Relaxed structures from a DFT study of an N vacancy near the interface of Si2N2O on Si(001)

They can include metastable forms and reference structures, such as a clean host or a free molecule. Learned potentials proposed many of the starting structures, and made any amorphous part.

A periodic cell (H8N49O25Si161, charge +2, net moment 1 μB), relaxed in r2SCAN:
243
Lattice="11.5491 0 0 0 11.5491 0 -0.0578 0.2343 28.0609" pbc="T T T"
N 8.137 11.529 0.017
O 7.372 7.601 0.093
N 11.283 0.084 0.233
Si 1.421 0.105 0.732
O 4.068 3.828 0.682
Si 9.53 3.947 0.788
Si 6.498 11.456 0.772
Si 1.336 7.586 0.863
Si 5.905 7.694 0.867
Si 2.499 3.61 1.007
Si 5.658 3.768 0.997
Si 10.476 7.766 0.993
Si 9.656 0.021 1.077
Si 1.95 9.632 1.956
Si 1.892 5.671 2.12
Si 9.685 5.866 2.143
Si 5.989 1.778 2.196
Si 9.634 2.038 2.248
Si 5.857 5.778 2.204
Si 5.968 9.627 2.169
Si 1.964 1.789 2.313
Si 9.77 9.6 2.301
Si 3.907 9.656 3.378
Si 3.983 1.788 3.529
Si 3.865 5.753 3.485
Si 0.023 1.98 3.611
Si 0.032 5.683 3.564
Si 7.781 5.84 3.551
Si 7.819 9.569 3.616
Si 0.166 9.682 3.577
Si 7.788 1.95 3.663
Si 3.911 3.804 4.824
Si 3.9 7.726 4.808
Si 7.758 3.912 4.928
Si 0.085 7.693 4.875
Si 3.932 11.474 4.91
Si 7.798 11.531 4.948
Si 0.075 11.583 4.949
Si 0.039 3.853 4.994
Si 7.766 7.694 4.994
Si 2.016 3.846 6.245
Si 5.804 3.887 6.237
Si 2.005 7.712 6.24
Si 9.655 3.876 6.314
Si 5.788 7.72 6.268
Si 9.721 7.713 6.299
Si 5.846 11.54 6.276
Si 2.008 11.58 6.28
Si 9.703 11.556 6.317
Si 1.991 1.958 7.637
Si 5.815 1.963 7.6
Si 2.004 5.774 7.597
Si 5.785 5.787 7.63
Si 1.979 9.645 7.623
Si 9.66 1.952 7.656
Si 9.681 5.79 7.668
Si 5.816 9.646 7.651
Si 9.686 9.642 7.675
Si 0.051 1.976 8.989
Si 3.904 1.996 8.989
Si 7.72 1.977 8.99
Si 0.083 5.768 8.98
Si 3.877 5.785 9.01
Si 7.722 5.794 8.993
Si 0.071 9.66 9.015
Si 3.89 9.685 9.012
Si 7.733 9.674 9.016
Si 0.066 7.696 10.316
Si 3.875 7.729 10.323
Si 7.71 7.729 10.329
Si 3.885 0.103 10.357
Si 0.05 3.874 10.395
Si 3.864 3.881 10.414
Si 7.716 3.876 10.394
Si 0.046 11.62 10.353
Si 7.71 11.634 10.372
Si 9.664 7.716 11.621
Si 5.782 0.12 11.75
Si 1.962 0.158 11.72
Si 1.968 7.749 11.691
Si 5.78 7.713 11.683
Si 9.66 11.643 11.702
Si 1.941 3.892 11.816
Si 5.785 3.875 11.778
Si 9.659 3.885 11.752
Si 1.938 9.738 12.948
Si 9.656 9.65 12.927
Si 9.611 5.857 13.048
Si 5.739 9.671 12.958
Si 5.788 5.814 13.102
Si 1.956 5.872 13.114
Si 5.763 2.007 13.239
Si 9.691 1.975 13.163
Si 1.926 1.995 13.259
Si 7.698 9.553 14.192
Si 3.817 9.711 14.311
Si 0.02 9.844 14.264
Si -0.029 6.02 14.384
Si 7.768 1.948 14.521
Si 3.887 5.823 14.498
Si 7.712 5.781 14.463
Si 3.827 1.999 14.694
Si -0.005 2.058 14.682
Si 7.679 11.38 15.585
Si 3.798 7.835 15.705
Si 7.605 7.761 15.717
Si -0.018 8.034 15.668
Si 0.008 4.222 15.84
Si 7.844 3.899 15.907
Si 3.824 11.454 15.886
Si 11.446 11.515 15.927
Si 3.83 4.029 16.067
Si 9.543 8.261 16.902
Si 5.863 10.702 16.886
Si 1.872 7.935 17.064
Si 5.663 8.195 17.053
Si 5.904 3.694 17.216
Si 1.842 11.127 17.218
Si 9.371 11.143 17.169
Si 9.751 4.448 17.331
Si 1.817 4.699 17.288
O 9.286 1.017 18.033
N 1.722 6.37 17.997
N 1.904 9.504 18.007
N 9.082 9.624 18.069
N 6.066 2.211 18.262
H 10.092 3.393 18.313
O 5.328 7.304 18.442
O 1.499 3.558 18.456
Si 9.751 6.632 18.453
N 1.94 0.679 18.568
N 6.292 4.71 18.64
Si 6.135 0.511 18.712
N 8.253 7.203 19.128
Si 1.708 2.224 19.33
Si 5.506 6.012 19.421
Si 8.818 1.454 19.503
Si 6.612 3.272 19.507
Si 8.278 8.905 19.498
Si 1.129 6.665 19.613
N 11.032 7.144 19.597
N 4.838 11.248 19.615
Si 3.308 0.406 19.703
Si 1.651 9.567 19.715
N 7.453 0.495 19.898
N 3.342 2.111 19.929
N 8.219 3.024 19.961
N 4.111 5.184 20.027
H 7.929 6.715 19.957
O 6.809 9.437 20.06
O 0.085 9.748 20.117
N 2.108 8.011 20.343
O 10.05 1.147 20.517
Si 4.087 3.459 20.641
N 1.342 5.399 20.69
Si 10.842 8.452 20.714
N 2.497 10.762 20.681
N 0.73 2.503 20.821
O 6.246 6.517 20.848
Si 5.476 10.105 20.812
O 5.672 3.126 20.858
N 9.233 8.865 20.95
Si 2.972 5.531 21.234
N 4.723 8.667 21.515
Si 7.411 0.391 21.613
Si 10.807 2.085 21.595
Si 1.282 3.94 21.556
Si 8.403 3.302 21.655
O 10.015 3.527 21.791
N 2.983 3.902 21.849
Si 3.045 8.254 21.808
H 7.67 4.492 22.063
Si 5.923 7.502 22.112
N 5.912 11.284 22.071
O 11.471 8.116 22.188
Si 2.399 10.989 22.358
N 8.603 11.01 22.394
N 7.966 1.83 22.495
N 3.017 6.672 22.502
Si 8.675 9.325 22.486
O 3.536 0.472 22.83
N 7.231 8.395 22.814
O 1.123 0.208 22.961
N 2.519 9.406 22.992
H 6.189 2.583 23.153
N 0.748 4.195 23.181
Si 5.062 0.543 23.333
N 10.604 1.49 23.263
Si 9.01 0.76 23.444
N 5.396 6.424 23.493
N 5.356 2.245 23.626
Si 11.023 7.995 23.735
H 6.928 8.616 23.763
Si 3.776 6.13 23.931
N 10.412 6.404 23.939
N 9.729 9.14 23.927
Si 0.514 1.158 24.115
O 7.8 5.598 24.123
Si 11.215 4.946 24.217
Si 1.902 3.914 24.417
N 3.502 4.431 24.381
Si 2.087 9.33 24.644
Si 6.355 5.837 24.733
Si 4.675 3.259 24.8
N 0.858 8.049 24.782
N 1.594 2.324 24.946
Si 9.164 5.811 24.919
N 5.253 11.454 24.911
N 9.889 4.24 25.049
H 1.53 10.585 25
N 8.446 11.592 24.959
H 5.009 10.497 25.128
Si 9.059 9.998 25.275
O 0.21 0.315 25.438
O 5.914 4.332 25.436
N 3.267 6.818 25.393
N 0.941 5.169 25.507
Si 1.567 6.839 25.776
O 3.351 9.322 25.752
O 7.836 9.094 25.887
O 6.38 6.87 25.963
N 4.118 2.235 26.084
Si 5.307 0.975 26.227
O 8.919 6.696 26.25
N 6.778 1.938 26.33
Si 8.174 0.938 26.471
N 9.72 1.686 26.484
Si 2.436 2.105 26.508
Si 9.736 3.374 26.507
O 10.09 10.34 26.492
Si 7.652 7.664 26.604
Si 10.773 0.287 26.671
Si 3.502 7.977 26.67
Si 6.747 3.492 27.082
Si 0.741 4.657 27.284
N 1.935 7.563 27.313
O 2.183 0.744 27.372
N 1.92 3.459 27.43
N 8.346 3.925 27.413
O 5.324 11.653 27.599
N 10.778 4.064 27.681
H 9.981 8.118 27.654
O 4.669 8.046 27.758

A periodic cell (H8N49O25Si161, charge +2, net moment 1 μB), relaxed in r2SCAN:
243
Lattice="11.5491 0 0 0 11.5491 0 -0.0578 0.2343 28.0609" pbc="T T T"
N 8.139 11.541 0.033
O 7.327 7.516 0.101
N 11.309 0.113 0.255
Si 1.451 0.153 0.748
Si 9.481 3.993 0.798
Si 6.484 11.477 0.769
Si 1.312 7.575 0.876
Si 5.861 7.666 0.876
Si 10.442 7.776 1.012
Si 9.665 0.049 1.091
Si 2.685 3.704 1.053
Si 5.112 3.803 1.181
Si 1.942 9.648 1.954
Si 5.849 1.81 2.192
Si 9.588 2.072 2.246
Si 1.899 5.699 2.179
Si 9.602 5.894 2.166
Si 5.952 9.63 2.159
Si 1.943 1.878 2.303
Si 5.675 5.793 2.281
Si 9.756 9.621 2.311
Si 3.888 9.668 3.392
Si 7.677 5.846 3.55
Si 3.908 1.777 3.587
Si 7.702 1.987 3.62
Si 11.538 2.01 3.6
Si 11.53 5.686 3.561
Si 3.771 5.835 3.621
Si 7.793 9.587 3.615
Si 0.154 9.692 3.58
Si 0.047 0.056 4.939
Si 3.861 3.819 4.864
Si 7.706 3.923 4.929
Si 0.048 7.701 4.878
Si 3.845 7.793 4.895
Si 7.747 11.565 4.925
Si -0.005 3.867 5.004
Si 7.71 7.708 4.991
Si 3.879 11.47 4.951
Si 1.965 3.858 6.271
Si 5.766 3.899 6.255
Si 9.609 3.887 6.313
Si 1.941 7.745 6.285
Si 5.757 7.749 6.302
Si 9.674 7.722 6.292
Si 1.956 11.584 6.305
Si 5.814 11.554 6.285
Si 9.66 11.577 6.295
Si 5.784 1.973 7.612
Si 1.967 5.789 7.616
Si 5.756 5.801 7.644
Si 1.953 1.967 7.654
Si 9.626 1.962 7.653
Si 9.645 5.801 7.667
Si 1.921 9.666 7.661
Si 5.79 9.671 7.674
Si 9.645 9.66 7.662
Si 0.012 1.984 8.997
Si 3.873 2.004 8.998
Si 7.693 1.983 8.996
Si 0.044 5.778 8.988
Si 3.848 5.795 9.02
Si 7.695 5.803 9.002
Si 0.015 9.676 9.032
Si 3.855 9.7 9.023
Si 7.71 9.688 9.027
Si 0.032 7.705 10.323
Si 3.851 7.74 10.329
Si 7.689 7.738 10.334
Si 3.859 0.113 10.367
Si 7.69 0.096 10.383
Si 0.022 3.882 10.401
Si 3.841 3.888 10.42
Si 7.695 3.882 10.398
Si 0.011 11.633 10.367
Si 9.639 7.719 11.631
Si 9.634 0.103 11.717
Si 1.937 0.164 11.724
Si 5.761 7.719 11.685
Si 1.944 7.756 11.691
Si 5.761 0.125 11.755
Si 1.918 3.895 11.818
Si 5.766 3.878 11.78
Si 9.636 3.888 11.76
Si 1.924 9.742 12.947
Si 9.64 9.654 12.934
Si 5.728 9.675 12.961
Si 5.776 5.818 13.101
Si 1.94 5.875 13.113
Si 9.594 5.859 13.054
Si 5.75 2.01 13.243
Si 9.675 1.98 13.173
Si 1.91 1.999 13.262
Si 7.686 9.554 14.198
Si 3.806 9.711 14.309
Si 0.01 9.843 14.264
Si 11.508 6.018 14.384
Si 7.754 1.949 14.527
Si 3.876 5.822 14.494
Si 7.698 5.782 14.466
Si 3.816 1.998 14.694
Si -0.015 2.057 14.686
Si 7.676 11.38 15.592
Si 3.796 7.833 15.7
Si 7.602 7.76 15.72
Si -0.019 8.03 15.665
Si 0.008 4.218 15.838
Si 7.841 3.899 15.907
Si 3.822 11.452 15.883
Si 11.446 11.51 15.927
Si 3.832 4.026 16.065
Si 9.546 8.255 16.899
Si 5.86 10.698 16.887
Si 1.875 7.928 17.056
Si 5.66 8.192 17.051
Si 5.909 3.687 17.218
Si 1.847 11.116 17.213
Si 9.378 11.136 17.167
Si 9.754 4.443 17.328
Si 1.822 4.691 17.279
O 9.308 1.014 18.03
N 1.73 6.363 17.991
N 1.911 9.493 18.002
N 9.092 9.617 18.068
N 6.082 2.204 18.265
H 10.092 3.389 18.312
O 1.509 3.546 18.445
Si 9.762 6.622 18.446
O 5.324 7.292 18.436
N 1.952 0.662 18.566
N 6.303 4.702 18.641
Si 6.149 0.505 18.713
N 8.265 7.191 19.123
Si 1.721 2.209 19.313
Si 5.514 6.005 19.417
Si 8.837 1.445 19.5
Si 6.629 3.266 19.507
Si 8.291 8.892 19.493
Si 1.14 6.658 19.605
N 11.042 7.132 19.595
N 4.849 11.244 19.618
Si 3.316 0.392 19.705
Si 1.657 9.556 19.709
N 7.477 0.48 19.894
N 3.352 2.101 19.922
N 8.234 3.013 19.965
N 4.125 5.171 20.034
H 7.944 6.703 19.952
O 6.816 9.419 20.038
O 0.089 9.739 20.106
N 2.115 8.001 20.341
O 10.063 1.132 20.521
Si 4.1 3.445 20.638
N 1.357 5.389 20.677
Si 10.852 8.444 20.709
N 2.502 10.745 20.681
N 0.74 2.483 20.798
O 6.26 6.52 20.835
Si 5.494 10.094 20.796
O 5.685 3.116 20.855
N 9.242 8.849 20.95
Si 2.982 5.518 21.236
Si 1.287 3.923 21.521
N 4.727 8.667 21.5
Si 7.456 0.366 21.609
Si 10.829 2.067 21.596
Si 8.428 3.284 21.658
O 10.04 3.513 21.792
N 2.987 3.882 21.849
Si 3.052 8.244 21.806
H 7.686 4.466 22.076
Si 5.938 7.519 22.087
N 5.959 11.25 22.053
O 11.489 8.123 22.183
Si 2.418 10.961 22.361
N 8.65 10.997 22.404
N 8.004 1.809 22.496
N 3.028 6.661 22.5
Si 8.701 9.312 22.493
O 3.574 0.431 22.804
N 7.233 8.422 22.798
O 1.162 0.199 22.979
N 2.53 9.382 23.009
H 6.238 2.517 23.085
N 0.77 4.152 23.152
Si 5.099 0.499 23.302
N 10.647 1.482 23.272
Si 9.05 0.746 23.457
N 5.418 6.453 23.463
N 5.397 2.2 23.556
Si 11.047 7.967 23.728
H 6.91 8.658 23.736
Si 3.812 6.146 23.927
N 10.466 6.373 23.912
N 9.745 9.104 23.942
O 7.873 5.712 24.032
Si 0.57 1.169 24.122
Si 11.241 4.904 24.195
Si 1.997 3.887 24.314
N 3.592 4.438 24.354
Si 4.747 3.233 24.717
Si 6.425 5.866 24.652
Si 2.051 9.29 24.654
N 0.868 7.983 24.785
N 1.737 2.31 24.897
Si 9.206 5.829 24.899
N 5.305 11.415 24.877
N 9.887 4.244 25.038
H 1.392 10.504 24.974
N 8.499 11.579 24.976
H 5.087 10.454 25.105
O 6.091 4.277 25.248
Si 9.103 9.98 25.299
N 3.277 6.81 25.387
O 0.28 0.393 25.485
N 0.982 5.101 25.479
Si 1.574 6.765 25.777
O 3.263 9.315 25.811
O 6.414 6.844 25.925
O 7.882 9.09 25.947
N 4.213 2.212 26.011
Si 5.377 0.95 26.178
O 8.948 6.694 26.24
N 6.832 1.927 26.283
Si 8.215 0.933 26.486
N 9.743 1.696 26.526
Si 2.572 2.105 26.493
Si 9.817 3.39 26.527
O 10.162 10.35 26.487
Si 7.665 7.638 26.618
Si 10.814 0.311 26.69
Si 3.46 7.946 26.688
Si 6.827 3.541 26.82
Si 0.634 3.979 26.876
N 1.91 7.438 27.335
O 2.237 0.785 27.386
N 2.159 3.529 27.424
N 8.364 3.953 27.367
O 5.362 11.644 27.555
O 5.644 4.145 27.691
O 4.645 8.038 27.75
H 9.941 8.137 27.675
N 10.805 4.206 27.774

A periodic cell (H8N49O25Si161, charge -1), relaxed in r2SCAN:
243
Lattice="11.5491 0 0 0 11.5491 0 -0.0578 0.2343 28.0609" pbc="T T T"
O 3.963 2.346 0.013
O 7.336 7.592 0.101
N 11.315 0.24 0.196
Si 4.995 3.588 0.65
Si 6.515 11.536 0.669
Si 1.4 0.264 0.844
Si 9.567 3.968 0.858
Si 5.871 7.661 0.884
Si 1.351 7.768 0.906
Si 9.692 0.142 1.005
Si 10.479 7.846 1.007
Si 2.477 4.244 1.082
Si 5.694 5.639 2.039
Si 5.861 1.895 2.079
Si 5.95 9.686 2.089
Si 1.899 9.796 2.056
Si 1.898 2.172 2.191
Si 9.659 5.938 2.155
Si 9.605 2.091 2.3
Si 9.758 9.713 2.264
Si 1.892 6.03 2.397
Si 7.644 5.883 3.438
Si 3.912 9.765 3.381
Si 3.894 1.916 3.456
Si 7.666 2.045 3.583
Si 0.017 2.101 3.607
Si 3.914 5.924 3.573
Si 7.78 9.657 3.564
Si 0.103 9.764 3.626
Si 11.495 5.84 3.657
Si 3.881 3.902 4.814
Si 0.046 0.146 4.948
Si 3.864 0.06 4.872
Si 7.725 0.079 4.893
Si 7.706 3.993 4.881
Si 7.71 7.749 4.919
Si 3.92 7.867 4.865
Si -0.009 3.952 5.015
Si 0.007 7.809 4.96
Si 5.789 0.082 6.246
Si 1.987 3.916 6.241
Si 5.772 3.961 6.226
Si 1.97 0.09 6.283
Si 9.638 0.099 6.278
Si 9.59 3.949 6.3
Si 1.982 7.795 6.252
Si 5.794 7.825 6.292
Si 9.624 7.792 6.312
Si 1.958 2.02 7.632
Si 5.786 2.034 7.593
Si 9.611 2.021 7.646
Si 1.976 5.839 7.595
Si 5.763 5.858 7.623
Si 1.945 9.711 7.636
Si 9.624 5.853 7.666
Si 5.792 9.746 7.654
Si 9.619 9.732 7.661
Si 0.012 2.019 8.976
Si 3.875 2.039 8.984
Si 7.684 2.021 8.997
Si 0.043 5.813 8.963
Si 3.852 5.831 9.004
Si 7.683 5.84 9.008
Si 0.02 9.708 8.998
Si 3.862 9.735 9.014
Si 7.695 9.749 9.034
Si 0.012 0.108 10.345
Si 0.029 7.736 10.301
Si 3.849 7.768 10.32
Si 7.678 7.779 10.333
Si 3.86 0.143 10.361
Si 7.682 0.135 10.398
Si 0.019 3.912 10.383
Si 3.84 3.918 10.409
Si 7.685 3.913 10.402
Si 9.64 7.734 11.621
Si 9.64 0.112 11.712
Si 1.933 0.173 11.716
Si 5.749 7.734 11.689
Si 1.937 7.769 11.679
Si 5.749 0.137 11.768
Si 1.913 3.907 11.806
Si 5.755 3.888 11.785
Si 9.636 3.9 11.753
Si 1.917 9.747 12.945
Si 9.643 9.658 12.935
Si 9.595 5.866 13.049
Si 5.708 9.679 12.977
Si 5.766 5.825 13.105
Si 1.934 5.882 13.103
Si 9.676 1.984 13.169
Si 1.902 2.003 13.255
Si 5.736 2.016 13.252
Si 7.682 9.534 14.191
Si 3.781 9.697 14.333
Si 0.012 9.823 14.277
Si 11.509 5.995 14.387
Si 7.751 1.936 14.518
Si 3.862 5.811 14.496
Si 7.695 5.775 14.462
Si -0.019 2.04 14.69
Si 3.797 1.984 14.703
Si 7.666 11.358 15.575
Si 7.603 7.744 15.728
Si 3.774 7.804 15.722
Si -0.016 7.998 15.672
Si 0.007 4.191 15.849
Si 7.828 3.884 15.897
Si 3.793 11.436 15.91
Si 11.444 11.488 15.942
Si 3.803 4.009 16.066
Si 9.556 8.215 16.911
Si 5.85 10.679 16.87
Si 1.852 7.862 17.098
Si 5.65 8.164 17.063
Si 5.884 3.671 17.198
Si 9.362 11.108 17.155
Si 9.741 4.416 17.322
Si 1.803 4.638 17.33
Si 1.821 11.091 17.275
O 9.268 1.006 17.972
N 1.684 6.297 18.035
N 1.898 9.436 18.011
N 9.099 9.586 18.055
N 6.058 2.184 18.232
H 10.093 3.345 18.279
O 5.311 7.263 18.439
O 1.517 3.483 18.481
Si 9.765 6.577 18.47
N 1.913 0.636 18.627
N 6.289 4.695 18.597
Si 6.135 0.479 18.695
N 8.258 7.15 19.104
Si 1.718 2.191 19.431
Si 5.48 5.962 19.426
Si 8.824 1.446 19.456
Si 6.624 3.259 19.465
Si 8.296 8.846 19.487
N 11.016 7.049 19.644
N 4.837 11.171 19.555
Si 3.308 0.319 19.717
Si 1.108 6.543 19.692
Si 1.668 9.44 19.724
N 7.479 0.457 19.844
N 8.221 3.006 19.922
H 7.9 6.669 19.925
O 6.801 9.35 19.943
N 3.363 2.022 19.986
N 4.086 5.114 19.989
O 0.098 9.643 20.101
O 10.095 1.153 20.414
N 2.11 7.886 20.356
Si 4.107 3.39 20.671
Si 10.835 8.382 20.749
Si 5.475 9.969 20.727
N 2.55 10.612 20.65
O 5.708 3.127 20.809
N 1.32 5.291 20.78
O 6.241 6.44 20.845
N 0.776 2.485 20.919
N 9.224 8.814 20.949
Si 2.977 5.45 21.239
N 4.722 8.554 21.471
Si 7.449 0.319 21.562
Si 10.806 2.069 21.554
Si 8.39 3.263 21.641
O 10 3.495 21.745
Si 1.312 3.881 21.809
Si 3.064 8.094 21.84
N 3.035 3.86 21.872
N 5.976 11.11 21.93
H 7.658 4.446 22.072
Si 5.9 7.392 22.156
O 11.466 8.086 22.217
Si 2.386 10.741 22.33
N 7.982 1.769 22.442
N 8.634 10.968 22.369
N 3.058 6.539 22.526
Si 8.669 9.281 22.505
N 7.214 8.353 22.799
O 1.026 11.423 22.81
O 3.573 11.609 22.933
N 2.493 9.199 22.997
Si 5.141 0.309 23.191
N 10.682 1.426 23.166
N 5.041 2.029 23.163
H 5.889 2.576 23.195
Si 9.077 0.742 23.396
N 0.743 4.277 23.418
N 5.37 6.324 23.524
Si 0.723 1.094 23.842
Si 11.046 8.012 23.787
H 6.969 8.466 23.783
N 2.043 2.177 23.867
N 9.738 9.15 23.932
O 7.827 5.802 24.045
Si 3.758 5.911 24.006
N 10.429 6.461 24.025
Si 3.732 2.527 24.119
N 3.451 4.254 24.445
Si 11.253 5.053 24.443
Si 2.103 9.295 24.663
N 5.689 11.393 24.72
Si 1.817 3.723 24.751
Si 6.418 5.98 24.802
Si 9.136 5.887 24.939
N 0.846 8.081 24.864
H 6.212 10.546 24.866
H 1.551 10.587 24.939
N 8.557 11.654 24.939
N 9.847 4.337 25.145
Si 9.235 10.106 25.29
O 0.475 0.731 25.4
N 3.237 6.75 25.427
N 4.012 1.736 25.645
O 6.423 7.343 25.708
O 3.356 9.294 25.746
O 6.252 4.7 25.773
N 0.836 5.312 25.801
Si 1.544 6.867 25.881
Si 5.472 0.95 26.003
O 8.087 9.293 26.111
N 6.829 2.059 26.221
O 8.849 6.734 26.292
O 10.429 10.514 26.311
Si 8.237 1.071 26.419
N 9.782 1.796 26.431
N 1.671 3.048 26.383
Si 10.963 0.515 26.572
Si 9.732 3.478 26.602
Si 7.681 7.822 26.616
Si 3.524 7.951 26.658
Si 2.931 1.983 26.927
Si 6.69 3.66 27.016
Si 0.943 4.277 27.34
N 1.965 7.602 27.394
O 5.479 11.643 27.405
O 2.293 0.615 27.564
N 8.341 3.943 27.563
O 4.68 8.054 27.747
H 9.999 8.2 27.66
N 10.855 4.044 27.786
N 8.133 0.329 28.03

A periodic cell (H8N49O25Si161, charge +2, net moment 1 μB), relaxed in HSE06:
243
Lattice="11.5491 0 0 0 11.5491 0 -0.0578 0.2343 28.0609" pbc="T T T"
N 8.127 11.545 0.017
O 7.331 7.519 0.098
N 11.274 0.092 0.242
Si 1.407 0.157 0.763
Si 9.539 3.912 0.759
Si 6.477 11.485 0.761
Si 1.337 7.588 0.859
Si 5.869 7.671 0.871
Si 10.467 7.753 1.006
Si 9.645 0.02 1.077
Si 2.742 3.659 1.103
Si 5.153 3.79 1.222
Si 1.93 9.654 1.962
Si 1.915 5.688 2.141
Si 9.653 5.842 2.122
Si 5.862 1.791 2.218
Si 5.952 9.634 2.156
Si 1.934 1.854 2.334
Si 9.587 2.032 2.251
Si 5.695 5.799 2.285
Si 9.754 9.597 2.303
Si 3.886 9.671 3.389
Si 0.007 5.677 3.544
Si 7.717 5.822 3.521
Si 3.913 1.756 3.597
Si 7.713 1.968 3.639
Si 11.53 2.002 3.617
Si 3.782 5.83 3.612
Si 7.794 9.573 3.611
Si 0.146 9.689 3.581
Si 0.047 0.046 4.948
Si 3.866 3.812 4.854
Si 7.718 3.917 4.927
Si 0.056 7.693 4.868
Si 3.849 7.79 4.887
Si 7.757 11.545 4.933
Si 0.001 3.868 5.003
Si 7.729 7.685 4.973
Si 3.886 11.456 4.963
Si 5.772 3.896 6.247
Si 1.973 3.853 6.266
Si 9.616 3.889 6.314
Si 1.947 7.741 6.278
Si 5.77 7.735 6.285
Si 9.684 7.714 6.285
Si 5.824 11.543 6.29
Si 1.958 11.577 6.309
Si 9.666 11.569 6.305
Si 5.79 1.97 7.607
Si 1.971 5.786 7.611
Si 5.76 5.796 7.639
Si 1.958 1.964 7.652
Si 9.632 1.961 7.653
Si 9.648 5.801 7.669
Si 9.652 9.649 7.663
Si 1.925 9.659 7.661
Si 5.8 9.656 7.668
Si 0.017 1.984 8.996
Si 3.879 2.003 8.993
Si 7.697 1.984 8.994
Si 0.049 5.777 8.986
Si 3.851 5.794 9.016
Si 7.697 5.803 9
Si 0.021 9.671 9.033
Si 3.862 9.694 9.016
Si 7.715 9.682 9.027
Si 0.036 7.702 10.323
Si 3.854 7.739 10.326
Si 7.69 7.736 10.336
Si 3.865 0.11 10.36
Si 7.693 0.094 10.378
Si 0.025 3.882 10.4
Si 3.843 3.888 10.417
Si 7.697 3.884 10.398
Si 0.014 11.631 10.363
Si 9.642 7.72 11.631
Si 9.637 0.104 11.713
Si 1.941 0.165 11.718
Si 5.76 7.724 11.685
Si 1.947 7.756 11.691
Si 5.763 0.128 11.751
Si 1.92 3.897 11.816
Si 5.765 3.882 11.779
Si 9.639 3.891 11.758
Si 1.927 9.745 12.944
Si 9.644 9.657 12.932
Si 5.727 9.682 12.961
Si 5.771 5.824 13.099
Si 1.942 5.877 13.113
Si 9.596 5.862 13.054
Si 5.748 2.013 13.239
Si 9.676 1.983 13.168
Si 1.911 1.999 13.257
Si 7.688 9.566 14.193
Si 3.804 9.718 14.311
Si 0.014 9.849 14.261
Si 11.509 6.023 14.384
Si 7.753 1.957 14.52
Si 3.874 5.828 14.497
Si 7.694 5.793 14.458
Si 3.814 2.002 14.692
Si -0.016 2.06 14.682
Si 7.673 11.39 15.59
Si 3.79 7.841 15.703
Si 7.603 7.774 15.711
Si -0.019 8.039 15.664
Si 0.006 4.222 15.836
Si 7.833 3.912 15.895
Si 3.816 11.457 15.886
Si 11.445 11.515 15.925
Si 3.827 4.029 16.064
Si 9.543 8.271 16.895
Si 5.858 10.705 16.886
Si 5.663 8.201 17.04
Si 1.868 7.936 17.065
Si 5.909 3.688 17.218
Si 1.842 11.13 17.225
Si 9.376 11.146 17.165
Si 9.741 4.46 17.309
Si 1.815 4.697 17.286
O 9.316 1.013 18.042
N 1.724 6.369 17.995
N 1.9 9.505 18.006
N 9.092 9.627 18.058
N 6.087 2.211 18.264
H 10.054 3.405 18.296
Si 9.761 6.636 18.436
O 5.341 7.292 18.417
O 1.5 3.555 18.453
N 1.952 0.684 18.573
N 6.307 4.702 18.635
Si 6.149 0.514 18.716
N 8.265 7.204 19.109
Si 1.72 2.231 19.337
Si 5.519 6.01 19.403
Si 8.841 1.454 19.507
Si 6.634 3.271 19.507
Si 8.292 8.902 19.482
Si 1.138 6.659 19.612
N 11.04 7.13 19.59
N 4.849 11.258 19.622
Si 3.315 0.407 19.706
Si 1.651 9.564 19.711
N 7.476 0.494 19.893
N 3.353 2.115 19.929
H 7.934 6.717 19.933
N 8.239 3.019 19.968
N 4.127 5.183 20.013
O 6.822 9.439 20.03
O 0.086 9.735 20.117
N 2.113 8.009 20.337
O 10.071 1.156 20.527
Si 4.106 3.466 20.629
N 1.363 5.398 20.694
Si 10.847 8.436 20.705
N 2.495 10.76 20.676
N 0.752 2.51 20.837
O 5.688 3.132 20.85
O 6.258 6.527 20.823
Si 5.502 10.108 20.797
N 9.239 8.849 20.939
Si 2.995 5.538 21.223
N 4.734 8.677 21.495
Si 7.457 0.372 21.605
Si 10.832 2.083 21.612
Si 1.315 3.943 21.573
Si 8.428 3.28 21.663
O 10.036 3.518 21.812
N 3.016 3.914 21.847
Si 3.059 8.263 21.792
H 7.681 4.457 22.082
Si 5.933 7.515 22.08
N 5.966 11.256 22.059
O 11.467 8.103 22.181
Si 2.418 10.991 22.355
N 8.652 10.996 22.386
N 8.003 1.805 22.498
N 3.051 6.682 22.486
Si 8.693 9.311 22.477
O 3.592 0.443 22.778
N 7.231 8.413 22.79
O 1.198 0.26 23.004
N 2.526 9.406 22.982
H 6.243 2.527 23.131
N 0.801 4.204 23.209
Si 5.103 0.508 23.306
N 10.64 1.476 23.28
Si 9.047 0.736 23.448
N 5.423 6.43 23.457
N 5.393 2.207 23.583
Si 11.04 7.986 23.73
H 6.907 8.655 23.724
Si 3.807 6.14 23.915
N 9.733 9.11 23.927
N 10.467 6.395 23.968
O 7.875 5.661 24.063
Si 0.55 1.183 24.155
Si 11.262 4.94 24.247
N 3.556 4.438 24.38
Si 1.942 3.941 24.462
Si 2.089 9.32 24.631
Si 4.71 3.229 24.735
Si 6.42 5.844 24.656
N 0.875 8.039 24.77
Si 9.206 5.81 24.925
N 5.281 11.421 24.883
N 1.597 2.37 25.019
H 1.493 10.559 24.977
N 8.465 11.558 24.954
N 9.925 4.237 25.053
H 5.003 10.477 25.11
O 6.063 4.269 25.274
Si 9.073 9.969 25.281
N 3.279 6.834 25.368
O 0.261 0.324 25.471
N 0.98 5.16 25.552
O 3.34 9.329 25.75
Si 1.585 6.837 25.765
O 6.407 6.826 25.924
O 7.866 9.06 25.921
N 4.149 2.212 26.017
Si 5.332 0.961 26.18
N 6.806 1.914 26.278
O 8.931 6.666 26.265
Si 8.193 0.913 26.46
N 9.734 1.662 26.457
Si 2.499 2.163 26.547
Si 9.781 3.348 26.494
O 10.114 10.332 26.484
Si 7.653 7.622 26.614
Si 10.79 0.276 26.675
Si 3.5 7.98 26.656
Si 6.815 3.522 26.82
N 1.942 7.544 27.307
O 2.186 0.83 27.424
N 8.368 3.914 27.353
Si 0.813 4.632 27.358
N 2.159 3.589 27.476
O 5.336 11.667 27.566
N 10.843 3.975 27.688
O 5.66 4.115 27.726
O 4.669 8.045 27.734
H 9.964 8.122 27.671
